Relaxed crystal structures

ErFe2B2 (I4/mmm), relaxed in r2SCAN:
{"group": "I4/mmm", "cell": {"a": 3.46, "c": 9.473}, "sites": [["Er", "2a", 0, 0, 0], ["Fe", "4d", 0, 0.5, 0.25], ["B", "4e", 0, 0, 0.386]]}
